Relaxed crystal structures

Y2ThRu (Pnma), relaxed in r2SCAN:
{"group": "Pnma", "cell": {"a": 7.221, "b": 9.688, "c": 6.399}, "sites": [["Th", "4c", 0.0526, 0.25, 0.1542], ["Y", "8d", 0.169, 0.0671, 0.6753], ["Ru", "4c", 0.3668, 0.25, 0.9807]]}

Y2ThPt (Pnma), relaxed in r2SCAN:
{"group": "Pnma", "cell": {"a": 7.081, "b": 9.95, "c": 6.557}, "sites": [["Th", "4c", 0.0332, 0.25, 0.1496], ["Y", "8d", 0.1803, 0.0649, 0.6695], ["Pt", "4c", 0.3789, 0.25, 0.9408]]}

Y2CoAl (Pnma), relaxed in r2SCAN:
{"group": "Pnma", "cell": {"a": 6.907, "b": 7.36, "c": 7.205}, "sites": [["Al", "4c", 0.0151, 0.25, 0.9687], ["Y", "8d", 0.1825, -0.0083, 0.6767], ["Co", "4c", 0.3761, 0.25, 0.8683]]}

Y2NiIr (Fm-3m), relaxed in r2SCAN:
{"group": "Fm-3m", "cell": {"a": 6.792}, "sites": [["Y", "8c", 0.25, 0.25, 0.25], ["Ni", "4a", 0, 0, 0], ["Ir", "4b", 0.5, 0.5, 0.5]]}

Y3Th (Pnma), relaxed in r2SCAN:
{"group": "Pnma", "cell": {"a": 6.273, "b": 11.603, "c": 7.254}, "sites": [["Y", "8d", 0.2561, -0.0055, 0.1207], ["Th", "4c", 0.5767, 0.25, 0.1429], ["Y", "4c", 0.5949, 0.25, 0.6207]]}

Y2ScNi (Pnma), relaxed in revTPSS:
{"group": "Pnma", "cell": {"a": 6.647, "b": 9.19, "c": 6.218}, "sites": [["Sc", "4c", 0.0393, 0.25, 0.1371], ["Y", "8d", 0.1866, 0.0636, 0.6826], ["Ni", "4c", 0.396, 0.25, 0.9781]]}

Y2HfRu (Pnma), relaxed in SCAN:
{"group": "Pnma", "cell": {"a": 6.933, "b": 9.104, "c": 6.239}, "sites": [["Hf", "4c", 0.0469, 0.25, 0.1391], ["Y", "8d", 0.182, 0.0625, 0.6789], ["Ru", "4c", 0.3826, 0.25, 0.9951]]}

Y2ScNi (Pnma), relaxed in r2SCAN:
{"group": "Pnma", "cell": {"a": 6.675, "b": 9.362, "c": 6.257}, "sites": [["Sc", "4c", 0.0445, 0.25, 0.142], ["Y", "8d", 0.1869, 0.0658, 0.6846], ["Ni", "4c", 0.3973, 0.25, 0.9798]]}

Y2PaRu (Pnma), relaxed in r2SCAN:
{"group": "Pnma", "cell": {"a": 7.032, "b": 9.804, "c": 6.316}, "sites": [["Pa", "4c", 0.0534, 0.25, 0.1694], ["Y", "8d", 0.1718, 0.0653, 0.6721], ["Ru", "4c", 0.3571, 0.25, 1.0004]]}

LuY2Ni (Pnma), relaxed in r2SCAN:
{"group": "Pnma", "cell": {"a": 6.797, "b": 9.63, "c": 6.287}, "sites": [["Lu", "4c", 0.039, 0.25, 0.1482], ["Y", "8d", 0.1751, 0.0678, 0.6819], ["Ni", "4c", 0.3865, 0.25, 0.9556]]}
